Relaxed structures from a DFT study of the reaction Ti* + 2 AlCl3(g) → [2 Al in Ti's place, with 2 Cl adsorbed]* + TiCl4(g) at a top Ti atom (originally bonded to 5 O) on bare rutile TiO2(110)

They can include metastable forms and reference structures, such as a clean host or a free molecule. Learned potentials proposed many of the starting structures, and made any amorphous part.

A slab (Al2Cl2H12O78Ti35), relaxed in r2SCAN+rVV10 with the first 54 atoms held:
129
Lattice="10.9719 0 0 3.3121 10.4601 0 0 0 30" pbc="T T F"
H 0.693 0.504 6
H 3.074 2.247 6
H 5.455 3.991 6
H 7.835 5.734 6
H 10.216 7.477 6
H 12.597 9.221 6
H 6.201 1.511 6.433
O 2.484 1.582 6.391
O 4.865 3.325 6.391
H 8.581 3.255 6.433
H 10.962 4.998 6.433
O 7.245 5.068 6.391
H 2.371 6.741 6.433
O 9.626 6.812 6.391
H 4.751 8.485 6.433
O 12.007 8.555 6.391
H 7.132 10.228 6.433
O 3.415 10.299 6.391
O 6.676 0.872 7.001
O 9.057 2.615 7.001
O 11.438 4.358 7.001
O 2.846 6.102 7.001
O 5.227 7.845 7.001
O 7.608 9.588 7.001
Ti 0 0 8.27
Ti 5.486 0 8.27
O 9.032 0.152 8.27
O 4.321 1.591 8.27
Ti 2.381 1.743 8.27
Ti 7.867 1.743 8.27
O 11.413 1.895 8.27
O 6.701 3.335 8.27
Ti 4.761 3.487 8.27
Ti 10.247 3.487 8.27
O 2.821 3.639 8.27
O 9.082 5.078 8.27
Ti 1.656 5.23 8.27
Ti 7.142 5.23 8.27
O 5.202 5.382 8.27
O 11.463 6.821 8.27
Ti 4.037 6.973 8.27
Ti 9.523 6.973 8.27
O 7.583 7.125 8.27
O 2.871 8.565 8.27
Ti 6.417 8.717 8.27
Ti 11.903 8.717 8.27
O 9.963 8.869 8.27
O 5.252 10.308 8.27
O 6.676 0.872 9.538
O 9.057 2.615 9.538
O 11.438 4.358 9.538
O 2.846 6.102 9.538
O 5.227 7.845 9.538
O 7.608 9.588 9.538
O 2.402 1.731 10.301
O 4.779 3.469 10.304
O 7.163 5.214 10.302
O 9.545 6.96 10.306
O 11.927 8.709 10.303
O 3.335 10.452 10.304
Ti 1.216 0.929 11.528
Ti 3.585 2.536 11.523
O 2.43 4.197 11.527
Ti 5.951 4.334 11.451
O 4.808 5.925 11.54
Ti 2.854 6.051 11.549
Ti 8.365 6.073 11.475
O 7.187 7.667 11.53
Ti 5.256 7.868 11.549
Ti 10.729 7.859 11.479
Ti 13.144 9.586 11.458
O 5.671 9.728 11.548
O 8.64 0.7 11.559
O 4.745 1.014 11.57
O 11.02 2.455 11.553
O 7.124 2.766 11.572
O 9.51 4.52 11.579
O 11.891 6.261 11.552
O 3.298 8.001 11.563
O 9.564 9.407 11.56
Ti 6.707 0.856 11.7
Ti 9.063 2.602 11.7
Ti 11.458 4.364 11.728
Ti 7.619 9.562 11.728
O 0.015 0.024 12.836
O 2.396 1.74 12.829
O 4.777 3.463 12.838
O 7.168 5.216 12.838
O 9.532 6.971 12.846
O 11.895 8.717 12.838
O 6.686 0.854 13.543
O 9.086 2.597 13.543
O 2.838 6.036 13.49
O 5.306 7.839 13.491
O 11.495 4.365 13.564
O 7.591 9.545 13.562
Ti 4.099 6.901 14.536
Al 2.396 1.734 14.648
Ti 4.765 3.426 14.639
Ti 7.194 5.201 14.638
Ti 11.945 8.684 14.644
Ti 3.356 10.444 14.643
Ti 9.533 6.978 14.655
O 2.897 8.566 14.726
O 4.255 1.591 14.925
O 11.516 1.866 14.935
O 9.084 5.1 14.941
O 5.228 5.332 14.853
O 5.265 10.362 14.943
Ti 5.478 0.022 15.03
O 9.102 0.09 14.986
Ti 7.898 1.714 15.037
O 6.676 3.358 14.989
Ti 10.317 3.407 15.028
O 2.854 3.565 14.965
O 11.463 6.847 14.964
O 7.606 7.064 14.988
O 9.998 8.82 14.951
Ti 1.703 5.164 15.07
Ti 6.402 8.758 15.07
O 6.678 0.862 16.087
O 9.093 2.594 16.086
O 11.475 4.366 16.111
O 2.965 6.207 16.065
O 5.08 7.793 16.067
O 7.601 9.558 16.11
Al 3.875 7.193 17.274
Cl 13.607 8.828 17.871
Cl 4.783 5.985 18.724

A slab (Al2Cl2H12O78Ti35), relaxed in r2SCAN+rVV10 with the first 54 atoms held:
129
Lattice="10.9719 0 0 3.3121 10.4601 0 0 0 30" pbc="T T F"
H 0.693 0.504 6
H 3.074 2.247 6
H 5.455 3.991 6
H 7.835 5.734 6
H 10.216 7.477 6
H 12.597 9.221 6
H 6.201 1.511 6.433
O 2.484 1.582 6.391
O 4.865 3.325 6.391
H 8.581 3.255 6.433
H 10.962 4.998 6.433
O 7.245 5.068 6.391
H 2.371 6.741 6.433
O 9.626 6.812 6.391
H 4.751 8.485 6.433
O 12.007 8.555 6.391
H 7.132 10.228 6.433
O 3.415 10.299 6.391
O 6.676 0.872 7.001
O 9.057 2.615 7.001
O 11.438 4.358 7.001
O 2.846 6.102 7.001
O 5.227 7.845 7.001
O 7.608 9.588 7.001
Ti 0 0 8.27
Ti 5.486 0 8.27
O 9.032 0.152 8.27
O 4.321 1.591 8.27
Ti 2.381 1.743 8.27
Ti 7.867 1.743 8.27
O 11.413 1.895 8.27
O 6.701 3.335 8.27
Ti 4.761 3.487 8.27
Ti 10.247 3.487 8.27
O 2.821 3.639 8.27
O 9.082 5.078 8.27
Ti 1.656 5.23 8.27
Ti 7.142 5.23 8.27
O 5.202 5.382 8.27
O 11.463 6.821 8.27
Ti 4.037 6.973 8.27
Ti 9.523 6.973 8.27
O 7.583 7.125 8.27
O 2.871 8.565 8.27
Ti 6.417 8.717 8.27
Ti 11.903 8.717 8.27
O 9.963 8.869 8.27
O 5.252 10.308 8.27
O 6.676 0.872 9.538
O 9.057 2.615 9.538
O 11.438 4.358 9.538
O 2.846 6.102 9.538
O 5.227 7.845 9.538
O 7.608 9.588 9.538
O 2.417 1.761 10.291
O 4.758 3.477 10.317
O 7.148 5.223 10.298
O 9.53 6.982 10.302
O 11.911 8.726 10.309
O 3.32 10.456 10.294
Ti 1.278 0.923 11.439
Ti 8.29 6.096 11.428
O 11.014 2.466 11.525
Ti 5.886 4.301 11.53
Ti 11.419 4.362 11.536
O 9.499 4.525 11.536
O 4.792 5.945 11.54
Ti 2.858 6.125 11.539
O 11.878 6.268 11.509
Ti 10.708 7.861 11.479
O 3.282 8.008 11.535
Ti 13.118 9.633 11.453
O 5.658 9.732 11.536
O 8.644 0.709 11.576
O 4.747 1.02 11.567
O 7.143 2.783 11.556
O 2.411 4.207 11.593
O 7.178 7.674 11.574
O 9.569 9.42 11.582
Ti 6.675 0.888 11.687
Ti 3.615 2.633 11.66
Ti 9.066 2.624 11.699
Ti 5.223 7.851 11.697
Ti 7.604 9.596 11.683
O 0.006 0.005 12.844
O 2.372 1.701 12.804
O 7.153 5.251 12.837
O 4.802 3.475 12.856
O 9.563 6.955 12.858
O 11.925 8.685 12.865
O 6.706 0.921 13.53
O 11.394 4.384 13.483
O 2.855 6.149 13.48
O 7.561 9.587 13.53
O 9.108 2.654 13.559
O 5.171 7.846 13.557
Ti 1.866 4.952 14.492
Ti 0.031 0.048 14.623
Al 2.383 1.686 14.596
Ti 7.092 5.28 14.618
Ti 9.447 7.019 14.642
Ti 11.873 8.815 14.648
O 2.842 3.485 14.763
O 9.952 8.909 14.837
O 4.228 1.574 14.874
O 11.496 1.905 14.935
O 6.73 3.407 14.925
O 5.2 5.356 14.919
O 7.585 7.127 14.941
O 5.231 10.383 14.947
Ti 5.449 0.04 14.994
O 9.059 0.155 14.971
Ti 7.865 1.758 15.013
Ti 10.256 3.477 15.022
O 9.054 5.162 14.979
Ti 4.039 7.014 15.014
O 2.823 8.632 14.987
Ti 6.381 8.802 15.021
Ti 4.846 3.371 15.09
O 11.34 7.012 15.319
O 11.546 4.52 16.017
O 2.678 6.048 16.003
O 6.649 0.931 16.061
O 9.092 2.65 16.087
O 5.188 7.848 16.087
O 7.606 9.594 16.079
Al 12.023 6.081 16.711
Cl 4.667 3.459 17.299
Cl 11.537 6.766 18.604

A slab (Al2Cl2H12O78Ti35), relaxed in r2SCAN+rVV10 with the first 54 atoms held:
129
Lattice="10.9719 0 0 3.3121 10.4601 0 0 0 30" pbc="T T F"
H 0.693 0.504 6
H 3.074 2.247 6
H 5.455 3.991 6
H 7.835 5.734 6
H 10.216 7.477 6
H 12.597 9.221 6
H 6.201 1.511 6.433
O 2.484 1.582 6.391
O 4.865 3.325 6.391
H 8.581 3.255 6.433
H 10.962 4.998 6.433
O 7.245 5.068 6.391
H 2.371 6.741 6.433
O 9.626 6.812 6.391
H 4.751 8.485 6.433
O 12.007 8.555 6.391
H 7.132 10.228 6.433
O 3.415 10.299 6.391
O 6.676 0.872 7.001
O 9.057 2.615 7.001
O 11.438 4.358 7.001
O 2.846 6.102 7.001
O 5.227 7.845 7.001
O 7.608 9.588 7.001
Ti 0 0 8.27
Ti 5.486 0 8.27
O 9.032 0.152 8.27
O 4.321 1.591 8.27
Ti 2.381 1.743 8.27
Ti 7.867 1.743 8.27
O 11.413 1.895 8.27
O 6.701 3.335 8.27
Ti 4.761 3.487 8.27
Ti 10.247 3.487 8.27
O 2.821 3.639 8.27
O 9.082 5.078 8.27
Ti 1.656 5.23 8.27
Ti 7.142 5.23 8.27
O 5.202 5.382 8.27
O 11.463 6.821 8.27
Ti 4.037 6.973 8.27
Ti 9.523 6.973 8.27
O 7.583 7.125 8.27
O 2.871 8.565 8.27
Ti 6.417 8.717 8.27
Ti 11.903 8.717 8.27
O 9.963 8.869 8.27
O 5.252 10.308 8.27
O 6.676 0.872 9.538
O 9.057 2.615 9.538
O 11.438 4.358 9.538
O 2.846 6.102 9.538
O 5.227 7.845 9.538
O 7.608 9.588 9.538
O 2.407 1.721 10.285
O 4.792 3.47 10.304
O 7.173 5.199 10.296
O 9.567 6.95 10.304
O 11.922 8.689 10.311
O 3.333 10.435 10.299
Ti 5.969 4.315 11.439
Ti 8.412 6.084 11.418
O 8.627 0.694 11.542
Ti 1.215 0.84 11.45
O 4.749 1.011 11.542
O 11.015 2.436 11.531
Ti 3.554 2.542 11.529
O 2.453 4.196 11.533
O 4.823 5.926 11.525
O 7.196 7.669 11.494
Ti 5.22 7.82 11.54
O 9.567 9.41 11.532
Ti 7.674 9.523 11.532
Ti 13.059 9.555 11.533
O 7.122 2.763 11.594
O 9.514 4.505 11.593
O 11.897 6.238 11.603
Ti 10.836 7.843 11.604
O 3.318 7.992 11.552
O 5.679 9.728 11.573
Ti 6.681 0.856 11.7
Ti 9.085 2.584 11.683
Ti 11.476 4.314 11.682
Ti 2.882 6.066 11.699
O 0.004 0.016 12.824
O 2.398 1.755 12.801
O 9.497 6.98 12.848
O 11.937 8.702 12.849
O 4.777 3.472 12.852
O 7.146 5.253 12.856
O 9.086 2.53 13.535
O 11.527 4.296 13.532
O 5.264 7.79 13.485
O 7.661 9.55 13.482
O 6.651 0.813 13.557
O 2.955 6.08 13.557
Ti 6.248 8.969 14.521
Ti 10.91 0.052 14.602
Al 2.395 1.774 14.599
Ti 4.758 3.433 14.639
Ti 7.209 5.112 14.623
Ti 9.641 6.891 14.63
O 9.132 5.011 14.813
O 5.255 10.434 14.824
O 9.062 0.091 14.912
O 4.263 1.562 14.939
O 11.521 1.854 14.947
O 6.701 3.307 14.947
O 11.492 6.782 14.877
O 2.974 8.625 14.943
Ti 5.5 0.006 15.014
Ti 7.901 1.715 15.015
Ti 10.319 3.412 15.008
O 2.868 3.538 14.953
Ti 1.723 5.124 15.009
O 5.28 5.29 14.997
Ti 4.07 6.919 15.018
O 10 8.753 14.959
Ti 11.944 8.654 15.126
O 7.746 6.908 15.309
O 5.447 7.86 16.024
O 7.545 9.397 16.026
O 6.673 0.812 16.082
O 9.089 2.56 16.074
O 11.471 4.348 16.078
O 2.909 6.091 16.078
Al 7.085 7.824 16.715
Cl 11.962 8.643 17.339
Cl 7.571 7.137 18.605

A slab (Al2Cl2H12O78Ti35), relaxed in r2SCAN+rVV10 with the first 54 atoms held:
129
Lattice="10.9719 0 0 3.3121 10.4601 0 0 0 30" pbc="T T F"
H 0.693 0.504 6
H 3.074 2.247 6
H 5.455 3.991 6
H 7.835 5.734 6
H 10.216 7.477 6
H 12.597 9.221 6
H 6.201 1.511 6.433
O 2.484 1.582 6.391
O 4.865 3.325 6.391
H 8.581 3.255 6.433
H 10.962 4.998 6.433
O 7.245 5.068 6.391
H 2.371 6.741 6.433
O 9.626 6.812 6.391
H 4.751 8.485 6.433
O 12.007 8.555 6.391
H 7.132 10.228 6.433
O 3.415 10.299 6.391
O 6.676 0.872 7.001
O 9.057 2.615 7.001
O 11.438 4.358 7.001
O 2.846 6.102 7.001
O 5.227 7.845 7.001
O 7.608 9.588 7.001
Ti 0 0 8.27
Ti 5.486 0 8.27
O 9.032 0.152 8.27
O 4.321 1.591 8.27
Ti 2.381 1.743 8.27
Ti 7.867 1.743 8.27
O 11.413 1.895 8.27
O 6.701 3.335 8.27
Ti 4.761 3.487 8.27
Ti 10.247 3.487 8.27
O 2.821 3.639 8.27
O 9.082 5.078 8.27
Ti 1.656 5.23 8.27
Ti 7.142 5.23 8.27
O 5.202 5.382 8.27
O 11.463 6.821 8.27
Ti 4.037 6.973 8.27
Ti 9.523 6.973 8.27
O 7.583 7.125 8.27
O 2.871 8.565 8.27
Ti 6.417 8.717 8.27
Ti 11.903 8.717 8.27
O 9.963 8.869 8.27
O 5.252 10.308 8.27
O 6.676 0.872 9.538
O 9.057 2.615 9.538
O 11.438 4.358 9.538
O 2.846 6.102 9.538
O 5.227 7.845 9.538
O 7.608 9.588 9.538
O 2.421 1.737 10.307
O 4.781 3.464 10.323
O 7.142 5.201 10.303
O 9.547 6.96 10.296
O 11.926 8.704 10.299
O 3.344 10.455 10.297
Ti 8.29 6.121 11.437
Ti 13.113 9.64 11.439
O 8.656 0.704 11.544
Ti 1.264 0.909 11.485
O 11.018 2.45 11.524
O 2.424 4.196 11.52
Ti 5.916 4.315 11.501
Ti 11.411 4.357 11.539
O 9.512 4.515 11.542
O 4.806 5.93 11.545
O 7.181 7.66 11.543
Ti 10.71 7.866 11.467
O 3.285 7.991 11.547
O 9.574 9.41 11.543
O 4.753 1.018 11.593
Ti 3.559 2.64 11.605
O 7.128 2.769 11.595
Ti 2.87 6.114 11.562
O 11.882 6.261 11.567
O 5.675 9.737 11.571
Ti 6.675 0.878 11.696
Ti 9.072 2.618 11.722
Ti 5.22 7.85 11.716
Ti 7.614 9.6 11.689
O 2.37 1.755 12.832
O 7.19 5.218 12.831
O 9.52 6.979 12.83
O 11.913 8.737 12.836
O 3.337 10.434 12.84
O 4.75 3.491 12.893
O 6.745 0.829 13.534
O 11.432 4.32 13.479
O 2.89 6.086 13.494
O 7.635 9.52 13.531
O 9.122 2.606 13.557
O 5.206 7.828 13.55
Al 2.393 1.696 14.63
Ti 7.182 5.203 14.62
Ti 12.504 5.372 14.571
Ti 9.473 6.985 14.623
Ti 11.914 8.777 14.623
Ti 3.398 10.402 14.629
O 4.276 1.547 14.814
Ti 4.836 3.354 14.822
O 11.499 1.822 14.946
O 6.735 3.343 14.916
O 5.281 5.348 14.863
O 11.453 6.865 14.877
O 7.608 7.07 14.945
O 5.284 10.357 14.932
Ti 5.492 0.005 15.009
O 9.119 0.116 14.973
Ti 7.924 1.716 15.033
O 9.121 5.127 14.96
Ti 4.098 6.891 15.042
O 2.846 8.553 14.968
Ti 6.417 8.749 15.022
O 10.024 8.814 14.995
O 2.805 3.447 15.11
Ti 10.358 3.398 15.05
O 11.661 4.355 16.014
O 6.688 0.885 16.068
O 9.124 2.609 16.097
O 2.837 5.859 16.051
O 5.223 7.806 16.085
O 7.629 9.568 16.078
Al 2.465 4.228 16.78
Cl 4.703 3.595 17.242
Cl 1.797 3.747 18.719
